Relaxed crystal structures

PbLa16Ni7Ir8O48 (P-1), relaxed in r2SCAN+U:
{"group": "P-1", "cell": {"a": 11.142, "b": 11.245, "c": 11.259, "alpha": 61.05, "beta": 60.36, "gamma": 60.4}, "sites": [["Pb", "1a", 0, 0, 0], ["La", "2i", 0.1217, 0.1583, 0.1091], ["La", "2i", 0.1236, 0.6493, 0.5977], ["La", "2i", 0.1257, 0.5838, 0.1551], ["La", "2i", 0.1286, 0.1064, 0.6317], ["La", "2i", 0.3795, 0.3492, 0.4035], ["La", "2i", 0.3833, 0.4063, 0.842], ["La", "2i", 0.3837, 0.8978, 0.3484], ["La", "2i", 0.4022, 0.8429, 0.8979], ["Ni", "1b", 0, 0, 0.5], ["Ni", "1c", 0, 0.5, 0], ["Ni", "1d", 0.5, 0, 0], ["Ni", "1e", 0.5, 0.5, 0], ["Ni", "1f", 0.5, 0, 0.5], ["Ni", "1g", 0, 0.5, 0.5], ["Ni", "1h", 0.5, 0.5, 0.5], ["Ir", "2i", 0.2486, 0.2501, 0.2509], ["Ir", "2i", 0.2487, 0.2523, 0.7532], ["Ir", "2i", 0.2495, 0.7495, 0.2513], ["Ir", "2i", 0.2529, 0.7518, 0.7483], ["O", "2i", 0.0693, 0.1863, 0.8844], ["O", "2i", 0.0742, 0.3761, 0.1725], ["O", "2i", 0.0829, 0.6712, 0.3689], ["O", "2i", 0.086, 0.8726, 0.6696], ["O", "2i", 0.1198, 0.9271, 0.1401], ["O", "2i", 0.1235, 0.1257, 0.4182], ["O", "2i", 0.1292, 0.4173, 0.6285], ["O", "2i", 0.131, 0.63, 0.9152], ["O", "2i", 0.1665, 0.3778, 0.3749], ["O", "2i", 0.1713, 0.3643, 0.8846], ["O", "2i", 0.171, 0.8611, 0.3841], ["O", "2i", 0.1892, 0.8937, 0.8494], ["O", "2i", 0.3293, 0.6392, 0.1162], ["O", "2i", 0.3301, 0.6168, 0.6348], ["O", "2i", 0.3308, 0.1394, 0.619], ["O", "2i", 0.3391, 0.112, 0.1353], ["O", "2i", 0.3692, 0.0841, 0.8738], ["O", "2i", 0.3713, 0.3776, 0.0762], ["O", "2i", 0.3744, 0.871, 0.5802], ["O", "2i", 0.3749, 0.5778, 0.3725], ["O", "2i", 0.4168, 0.1212, 0.3353], ["O", "2i", 0.4184, 0.8266, 0.1298], ["O", "2i", 0.4212, 0.329, 0.6255], ["O", "2i", 0.4211, 0.6304, 0.8261]]}

La16Ni7MnIr8O48 (P-1), relaxed in r2SCAN+U:
{"group": "P-1", "cell": {"a": 11.16, "b": 11.164, "c": 11.179, "alpha": 60.24, "beta": 61.23, "gamma": 60.25}, "sites": [["La", "2i", 0.0964, 0.618, 0.6529], ["La", "2i", 0.0975, 0.1174, 0.653], ["La", "2i", 0.1517, 0.1166, 0.0988], ["La", "2i", 0.1516, 0.6214, 0.0982], ["La", "2i", 0.3471, 0.3814, 0.3972], ["La", "2i", 0.3472, 0.8867, 0.3997], ["La", "2i", 0.3974, 0.8825, 0.8498], ["La", "2i", 0.399, 0.3792, 0.8546], ["Ni", "1a", 0, 0, 0], ["Ni", "1b", 0, 0, 0.5], ["Ni", "1c", 0, 0.5, 0], ["Ni", "1d", 0.5, 0, 0], ["Ni", "1e", 0.5, 0.5, 0], ["Ni", "1f", 0.5, 0, 0.5], ["Ni", "1g", 0, 0.5, 0.5], ["Mn", "1h", 0.5, 0.5, 0.5], ["Ir", "2i", 0.2502, 0.2503, 0.2495], ["Ir", "2i", 0.2497, 0.2514, 0.7484], ["Ir", "2i", 0.2502, 0.7494, 0.7489], ["Ir", "2i", 0.2511, 0.7496, 0.2514], ["O", "2i", 0.0828, 0.3725, 0.8704], ["O", "2i", 0.0852, 0.8714, 0.8723], ["O", "2i", 0.1198, 0.3286, 0.1336], ["O", "2i", 0.1212, 0.8327, 0.1326], ["O", "2i", 0.1244, 0.4237, 0.3276], ["O", "2i", 0.124, 0.9232, 0.329], ["O", "2i", 0.128, 0.1293, 0.4167], ["O", "2i", 0.1283, 0.6282, 0.4175], ["O", "2i", 0.1353, 0.3291, 0.617], ["O", "2i", 0.1354, 0.8284, 0.6172], ["O", "2i", 0.1692, 0.081, 0.8747], ["O", "2i", 0.1712, 0.5771, 0.8767], ["O", "2i", 0.3284, 0.4242, 0.621], ["O", "2i", 0.3281, 0.9231, 0.622], ["O", "2i", 0.3635, 0.1711, 0.8816], ["O", "2i", 0.3646, 0.6706, 0.8827], ["O", "2i", 0.3716, 0.3721, 0.0849], ["O", "2i", 0.3723, 0.8731, 0.0814], ["O", "2i", 0.3763, 0.5785, 0.1709], ["O", "2i", 0.3765, 0.0785, 0.1702], ["O", "2i", 0.3836, 0.169, 0.3634], ["O", "2i", 0.3873, 0.6732, 0.3609], ["O", "2i", 0.4158, 0.129, 0.6282], ["O", "2i", 0.4183, 0.6256, 0.6319]]}

La16CdNi7Ir8O48 (P-1), relaxed in r2SCAN+U:
{"group": "P-1", "cell": {"a": 11.151, "b": 11.192, "c": 11.23, "alpha": 61.27, "beta": 60.36, "gamma": 60.68}, "sites": [["La", "2i", 0.1171, 0.6522, 0.5997], ["La", "2i", 0.1194, 0.1576, 0.1005], ["La", "2i", 0.12, 0.5948, 0.1526], ["La", "2i", 0.122, 0.1008, 0.6444], ["La", "2i", 0.3809, 0.346, 0.4007], ["La", "2i", 0.3822, 0.4033, 0.847], ["La", "2i", 0.383, 0.8996, 0.3488], ["La", "2i", 0.3889, 0.8462, 0.9008], ["Cd", "1a", 0, 0, 0], ["Ni", "1b", 0, 0, 0.5], ["Ni", "1c", 0, 0.5, 0], ["Ni", "1d", 0.5, 0, 0], ["Ni", "1e", 0.5, 0.5, 0], ["Ni", "1f", 0.5, 0, 0.5], ["Ni", "1g", 0, 0.5, 0.5], ["Ni", "1h", 0.5, 0.5, 0.5], ["Ir", "2i", 0.2504, 0.2494, 0.2498], ["Ir", "2i", 0.2518, 0.2542, 0.7478], ["Ir", "2i", 0.2526, 0.7481, 0.2527], ["Ir", "2i", 0.2533, 0.7484, 0.7466], ["O", "2i", 0.0774, 0.6723, 0.3758], ["O", "2i", 0.0781, 0.3758, 0.1712], ["O", "2i", 0.078, 0.8759, 0.6712], ["O", "2i", 0.083, 0.1836, 0.8706], ["O", "2i", 0.1269, 0.4187, 0.6297], ["O", "2i", 0.1288, 0.6312, 0.9165], ["O", "2i", 0.1308, 0.1257, 0.4156], ["O", "2i", 0.1364, 0.9161, 0.1342], ["O", "2i", 0.1675, 0.3804, 0.3656], ["O", "2i", 0.1717, 0.3672, 0.8859], ["O", "2i", 0.1723, 0.8613, 0.3859], ["O", "2i", 0.1845, 0.881, 0.8528], ["O", "2i", 0.3292, 0.1376, 0.6128], ["O", "2i", 0.3293, 0.6157, 0.6344], ["O", "2i", 0.33, 0.6353, 0.1194], ["O", "2i", 0.3334, 0.1159, 0.1371], ["O", "2i", 0.3687, 0.3745, 0.0839], ["O", "2i", 0.3717, 0.0853, 0.8692], ["O", "2i", 0.3716, 0.5796, 0.3747], ["O", "2i", 0.3747, 0.8694, 0.5798], ["O", "2i", 0.4209, 0.3289, 0.6233], ["O", "2i", 0.4217, 0.1228, 0.329], ["O", "2i", 0.4241, 0.6239, 0.8276], ["O", "2i", 0.4257, 0.8265, 0.1253]]}

La16YNi7Ir8O48 (P-1), relaxed in r2SCAN+U:
{"group": "P-1", "cell": {"a": 11.157, "b": 11.209, "c": 11.261, "alpha": 61.12, "beta": 60.43, "gamma": 60.5}, "sites": [["La", "2i", 0.117, 0.6532, 0.5987], ["La", "2i", 0.1213, 0.5901, 0.1536], ["La", "2i", 0.1225, 0.1568, 0.1073], ["La", "2i", 0.1274, 0.1044, 0.6329], ["La", "2i", 0.3796, 0.347, 0.4012], ["La", "2i", 0.3813, 0.4046, 0.8468], ["La", "2i", 0.383, 0.8996, 0.3477], ["La", "2i", 0.3969, 0.8425, 0.8993], ["Y", "1a", 0, 0, 0], ["Ni", "1b", 0, 0, 0.5], ["Ni", "1c", 0, 0.5, 0], ["Ni", "1d", 0.5, 0, 0], ["Ni", "1e", 0.5, 0.5, 0], ["Ni", "1f", 0.5, 0, 0.5], ["Ni", "1g", 0, 0.5, 0.5], ["Ni", "1h", 0.5, 0.5, 0.5], ["Ir", "2i", 0.2503, 0.2505, 0.2496], ["Ir", "2i", 0.2509, 0.2542, 0.7499], ["Ir", "2i", 0.2526, 0.7477, 0.2524], ["Ir", "2i", 0.2544, 0.7493, 0.7461], ["O", "2i", 0.0766, 0.3764, 0.1717], ["O", "2i", 0.0775, 0.6725, 0.3778], ["O", "2i", 0.0803, 0.874, 0.67], ["O", "2i", 0.0844, 0.1799, 0.8737], ["O", "2i", 0.1243, 0.4186, 0.6334], ["O", "2i", 0.1294, 0.1238, 0.4145], ["O", "2i", 0.1305, 0.6311, 0.9155], ["O", "2i", 0.1333, 0.9138, 0.1332], ["O", "2i", 0.1667, 0.3805, 0.3691], ["O", "2i", 0.1709, 0.8651, 0.3807], ["O", "2i", 0.1719, 0.3639, 0.8901], ["O", "2i", 0.182, 0.8825, 0.8529], ["O", "2i", 0.3283, 0.6366, 0.1191], ["O", "2i", 0.3294, 0.1394, 0.613], ["O", "2i", 0.3295, 0.6175, 0.6335], ["O", "2i", 0.3373, 0.113, 0.1367], ["O", "2i", 0.3699, 0.3772, 0.0796], ["O", "2i", 0.3709, 0.5804, 0.3751], ["O", "2i", 0.3717, 0.0845, 0.8695], ["O", "2i", 0.3741, 0.8708, 0.5788], ["O", "2i", 0.4189, 0.3297, 0.6248], ["O", "2i", 0.4199, 0.1226, 0.3316], ["O", "2i", 0.4263, 0.6268, 0.826], ["O", "2i", 0.4257, 0.8256, 0.1246]]}

La16ZnNi7Ir8O48 (P-1), relaxed in r2SCAN+U:
{"group": "P-1", "cell": {"a": 11.152, "b": 11.158, "c": 11.159, "alpha": 60.33, "beta": 61.35, "gamma": 60.37}, "sites": [["La", "2i", 0.1, 0.1178, 0.6505], ["La", "2i", 0.0997, 0.6172, 0.6519], ["La", "2i", 0.1517, 0.1178, 0.1], ["La", "2i", 0.1519, 0.6175, 0.0995], ["La", "2i", 0.3483, 0.3822, 0.4004], ["La", "2i", 0.3489, 0.8824, 0.3999], ["La", "2i", 0.4005, 0.3824, 0.8483], ["La", "2i", 0.3999, 0.882, 0.8488], ["Zn", "1a", 0, 0, 0], ["Ni", "1b", 0, 0, 0.5], ["Ni", "1c", 0, 0.5, 0], ["Ni", "1d", 0.5, 0, 0], ["Ni", "1e", 0.5, 0.5, 0], ["Ni", "1f", 0.5, 0, 0.5], ["Ni", "1g", 0, 0.5, 0.5], ["Ni", "1h", 0.5, 0.5, 0.5], ["Ir", "2i", 0.2502, 0.2501, 0.2498], ["Ir", "2i", 0.2502, 0.2502, 0.7499], ["Ir", "2i", 0.2502, 0.7494, 0.2508], ["Ir", "2i", 0.2505, 0.7493, 0.749], ["O", "2i", 0.0836, 0.3712, 0.8717], ["O", "2i", 0.0854, 0.8702, 0.8702], ["O", "2i", 0.1179, 0.3296, 0.1352], ["O", "2i", 0.119, 0.8296, 0.1356], ["O", "2i", 0.1233, 0.4226, 0.3287], ["O", "2i", 0.1228, 0.9225, 0.3288], ["O", "2i", 0.1287, 0.1285, 0.416], ["O", "2i", 0.1285, 0.6282, 0.4167], ["O", "2i", 0.1352, 0.3293, 0.618], ["O", "2i", 0.1358, 0.8291, 0.617], ["O", "2i", 0.1707, 0.0787, 0.8766], ["O", "2i", 0.1714, 0.577, 0.8766], ["O", "2i", 0.3285, 0.4233, 0.623], ["O", "2i", 0.3287, 0.9225, 0.6227], ["O", "2i", 0.3647, 0.1706, 0.8822], ["O", "2i", 0.3648, 0.6703, 0.8818], ["O", "2i", 0.3713, 0.8715, 0.0838], ["O", "2i", 0.3716, 0.3716, 0.0835], ["O", "2i", 0.377, 0.0776, 0.171], ["O", "2i", 0.3767, 0.5773, 0.1714], ["O", "2i", 0.3825, 0.1704, 0.3644], ["O", "2i", 0.3829, 0.6708, 0.3646], ["O", "2i", 0.416, 0.1284, 0.6287], ["O", "2i", 0.4175, 0.6279, 0.628]]}

La16Ni7SnIr8O48 (P-1), relaxed in r2SCAN+U:
{"group": "P-1", "cell": {"a": 11.137, "b": 11.209, "c": 11.229, "alpha": 60.88, "beta": 60.34, "gamma": 60.36}, "sites": [["La", "2i", 0.1021, 0.6562, 0.6021], ["La", "2i", 0.1166, 0.6025, 0.1506], ["La", "2i", 0.1187, 0.0955, 0.6557], ["La", "2i", 0.1199, 0.1492, 0.0989], ["La", "2i", 0.3722, 0.3946, 0.8658], ["La", "2i", 0.3772, 0.3459, 0.3904], ["La", "2i", 0.3771, 0.8493, 0.9025], ["La", "2i", 0.3766, 0.9129, 0.3461], ["Ni", "1a", 0, 0, 0], ["Ni", "1b", 0, 0, 0.5], ["Ni", "1c", 0, 0.5, 0], ["Ni", "1d", 0.5, 0, 0], ["Ni", "1e", 0.5, 0.5, 0], ["Ni", "1f", 0.5, 0, 0.5], ["Ni", "1g", 0, 0.5, 0.5], ["Sn", "1h", 0.5, 0.5, 0.5], ["Ir", "2i", 0.2488, 0.7477, 0.7498], ["Ir", "2i", 0.2511, 0.2498, 0.2492], ["Ir", "2i", 0.2511, 0.7495, 0.2505], ["Ir", "2i", 0.2526, 0.2494, 0.7466], ["O", "2i", 0.0805, 0.869, 0.6724], ["O", "2i", 0.0818, 0.1703, 0.8735], ["O", "2i", 0.0817, 0.3788, 0.1661], ["O", "2i", 0.0821, 0.6727, 0.3718], ["O", "2i", 0.1253, 0.9193, 0.1286], ["O", "2i", 0.1274, 0.1231, 0.4242], ["O", "2i", 0.1274, 0.6271, 0.9178], ["O", "2i", 0.1304, 0.4162, 0.6262], ["O", "2i", 0.1618, 0.388, 0.3645], ["O", "2i", 0.1689, 0.3608, 0.882], ["O", "2i", 0.1688, 0.881, 0.866], ["O", "2i", 0.1706, 0.8639, 0.3817], ["O", "2i", 0.3227, 0.6061, 0.6399], ["O", "2i", 0.3304, 0.1382, 0.6135], ["O", "2i", 0.3302, 0.634, 0.1204], ["O", "2i", 0.3321, 0.1205, 0.1266], ["O", "2i", 0.3699, 0.871, 0.584], ["O", "2i", 0.374, 0.0822, 0.8688], ["O", "2i", 0.3774, 0.3735, 0.081], ["O", "2i", 0.3827, 0.5736, 0.3687], ["O", "2i", 0.4145, 0.6271, 0.8303], ["O", "2i", 0.418, 0.8278, 0.1283], ["O", "2i", 0.4258, 0.124, 0.3272], ["O", "2i", 0.4306, 0.3243, 0.6148]]}

La16MgNi7Ir8O48 (P-1), relaxed in r2SCAN+U:
{"group": "P-1", "cell": {"a": 11.137, "b": 11.141, "c": 11.182, "alpha": 60.36, "beta": 60.95, "gamma": 60.6}, "sites": [["La", "2i", 0.1009, 0.6169, 0.6501], ["La", "2i", 0.1019, 0.1207, 0.6464], ["La", "2i", 0.1512, 0.12, 0.1025], ["La", "2i", 0.1523, 0.6173, 0.1001], ["La", "2i", 0.3493, 0.3807, 0.397], ["La", "2i", 0.3492, 0.8822, 0.398], ["La", "2i", 0.3989, 0.882, 0.8513], ["La", "2i", 0.4, 0.3799, 0.8504], ["Mg", "1a", 0, 0, 0], ["Ni", "1b", 0, 0, 0.5], ["Ni", "1c", 0, 0.5, 0], ["Ni", "1d", 0.5, 0, 0], ["Ni", "1e", 0.5, 0.5, 0], ["Ni", "1f", 0.5, 0, 0.5], ["Ni", "1g", 0, 0.5, 0.5], ["Ni", "1h", 0.5, 0.5, 0.5], ["Ir", "2i", 0.2487, 0.7498, 0.2503], ["Ir", "2i", 0.2494, 0.7505, 0.7494], ["Ir", "2i", 0.2501, 0.2504, 0.2496], ["Ir", "2i", 0.2504, 0.2496, 0.7499], ["O", "2i", 0.0837, 0.3743, 0.8686], ["O", "2i", 0.0876, 0.8709, 0.8729], ["O", "2i", 0.1175, 0.3325, 0.1356], ["O", "2i", 0.1186, 0.8342, 0.1338], ["O", "2i", 0.122, 0.4231, 0.3277], ["O", "2i", 0.1251, 0.1309, 0.4153], ["O", "2i", 0.1246, 0.9223, 0.3291], ["O", "2i", 0.1285, 0.6276, 0.4172], ["O", "2i", 0.134, 0.8296, 0.6193], ["O", "2i", 0.137, 0.3301, 0.6115], ["O", "2i", 0.1674, 0.0863, 0.876], ["O", "2i", 0.1715, 0.5772, 0.8778], ["O", "2i", 0.3284, 0.923, 0.6211], ["O", "2i", 0.3299, 0.4164, 0.6243], ["O", "2i", 0.3635, 0.1693, 0.888], ["O", "2i", 0.3692, 0.6694, 0.8768], ["O", "2i", 0.3728, 0.5788, 0.17], ["O", "2i", 0.3725, 0.8706, 0.0849], ["O", "2i", 0.3751, 0.3695, 0.0831], ["O", "2i", 0.3778, 0.0781, 0.1714], ["O", "2i", 0.3822, 0.6688, 0.3649], ["O", "2i", 0.3827, 0.168, 0.3637], ["O", "2i", 0.4157, 0.1233, 0.6332], ["O", "2i", 0.4161, 0.6291, 0.6264]]}

La16Ni7FeIr8O48 (P-1), relaxed in r2SCAN+U:
{"group": "P-1", "cell": {"a": 11.142, "b": 11.167, "c": 11.178, "alpha": 60.84, "beta": 60.26, "gamma": 60.43}, "sites": [["La", "2i", 0.1161, 0.152, 0.6014], ["La", "2i", 0.117, 0.5997, 0.6519], ["La", "2i", 0.1177, 0.1, 0.1492], ["La", "2i", 0.1188, 0.6521, 0.1009], ["La", "2i", 0.3782, 0.8549, 0.3956], ["La", "2i", 0.3777, 0.9024, 0.8495], ["La", "2i", 0.3801, 0.3961, 0.3509], ["La", "2i", 0.3817, 0.3474, 0.9024], ["Ni", "1a", 0, 0, 0], ["Ni", "1b", 0, 0, 0.5], ["Ni", "1c", 0, 0.5, 0], ["Ni", "1d", 0.5, 0, 0], ["Ni", "1e", 0.5, 0.5, 0], ["Ni", "1f", 0.5, 0, 0.5], ["Ni", "1g", 0, 0.5, 0.5], ["Fe", "1h", 0.5, 0.5, 0.5], ["Ir", "2i", 0.2504, 0.2496, 0.2497], ["Ir", "2i", 0.2503, 0.7496, 0.7486], ["Ir", "2i", 0.2506, 0.2507, 0.7492], ["Ir", "2i", 0.2518, 0.7483, 0.25], ["O", "2i", 0.0781, 0.1708, 0.3764], ["O", "2i", 0.0779, 0.3752, 0.6707], ["O", "2i", 0.0808, 0.8755, 0.1704], ["O", "2i", 0.0829, 0.6707, 0.8742], ["O", "2i", 0.1249, 0.9167, 0.6306], ["O", "2i", 0.1267, 0.1292, 0.9166], ["O", "2i", 0.1283, 0.4171, 0.127], ["O", "2i", 0.1306, 0.6252, 0.4178], ["O", "2i", 0.1682, 0.881, 0.3647], ["O", "2i", 0.1691, 0.3654, 0.3813], ["O", "2i", 0.1687, 0.8648, 0.8846], ["O", "2i", 0.1702, 0.3827, 0.8659], ["O", "2i", 0.3292, 0.1319, 0.1209], ["O", "2i", 0.3307, 0.1198, 0.6318], ["O", "2i", 0.3313, 0.614, 0.1385], ["O", "2i", 0.3342, 0.6345, 0.6103], ["O", "2i", 0.3715, 0.8723, 0.0826], ["O", "2i", 0.3731, 0.084, 0.3722], ["O", "2i", 0.3737, 0.5829, 0.8691], ["O", "2i", 0.3761, 0.3738, 0.5825], ["O", "2i", 0.4161, 0.8299, 0.624], ["O", "2i", 0.4225, 0.1251, 0.8289], ["O", "2i", 0.4228, 0.6196, 0.332], ["O", "2i", 0.4246, 0.3269, 0.1241]]}

La16Ni7TiIr8O48 (P-1), relaxed in r2SCAN+U:
{"group": "P-1", "cell": {"a": 11.121, "b": 11.162, "c": 11.205, "alpha": 60.78, "beta": 60.34, "gamma": 60.33}, "sites": [["La", "2i", 0.1108, 0.6536, 0.6031], ["La", "2i", 0.1165, 0.602, 0.1503], ["La", "2i", 0.1185, 0.0983, 0.6532], ["La", "2i", 0.1198, 0.1485, 0.0993], ["La", "2i", 0.3742, 0.3945, 0.8608], ["La", "2i", 0.3775, 0.351, 0.3922], ["La", "2i", 0.3767, 0.8496, 0.9023], ["La", "2i", 0.3797, 0.9073, 0.3468], ["Ni", "1a", 0, 0, 0], ["Ni", "1b", 0, 0, 0.5], ["Ni", "1c", 0, 0.5, 0], ["Ni", "1d", 0.5, 0, 0], ["Ni", "1e", 0.5, 0.5, 0], ["Ni", "1f", 0.5, 0, 0.5], ["Ni", "1g", 0, 0.5, 0.5], ["Ti", "1h", 0.5, 0.5, 0.5], ["Ir", "2i", 0.2504, 0.7474, 0.7487], ["Ir", "2i", 0.2513, 0.2496, 0.2494], ["Ir", "2i", 0.2518, 0.7478, 0.2522], ["Ir", "2i", 0.2535, 0.2503, 0.7458], ["O", "2i", 0.0811, 0.3772, 0.168], ["O", "2i", 0.0814, 0.8709, 0.6716], ["O", "2i", 0.082, 0.6712, 0.3749], ["O", "2i", 0.0834, 0.1698, 0.8727], ["O", "2i", 0.1263, 0.6279, 0.9166], ["O", "2i", 0.1272, 0.1249, 0.422], ["O", "2i", 0.1268, 0.9168, 0.1281], ["O", "2i", 0.1292, 0.4179, 0.626], ["O", "2i", 0.1655, 0.3867, 0.3643], ["O", "2i", 0.1674, 0.3646, 0.8801], ["O", "2i", 0.168, 0.881, 0.8656], ["O", "2i", 0.1705, 0.8642, 0.3829], ["O", "2i", 0.3314, 0.1393, 0.6121], ["O", "2i", 0.3308, 0.6317, 0.1219], ["O", "2i", 0.3318, 0.1202, 0.1284], ["O", "2i", 0.3364, 0.6079, 0.6323], ["O", "2i", 0.372, 0.8705, 0.5822], ["O", "2i", 0.3731, 0.0836, 0.871], ["O", "2i", 0.3775, 0.3721, 0.0802], ["O", "2i", 0.3812, 0.5789, 0.3774], ["O", "2i", 0.4157, 0.625, 0.8298], ["O", "2i", 0.4178, 0.8288, 0.1298], ["O", "2i", 0.4249, 0.3356, 0.6158], ["O", "2i", 0.4259, 0.1242, 0.3266]]}
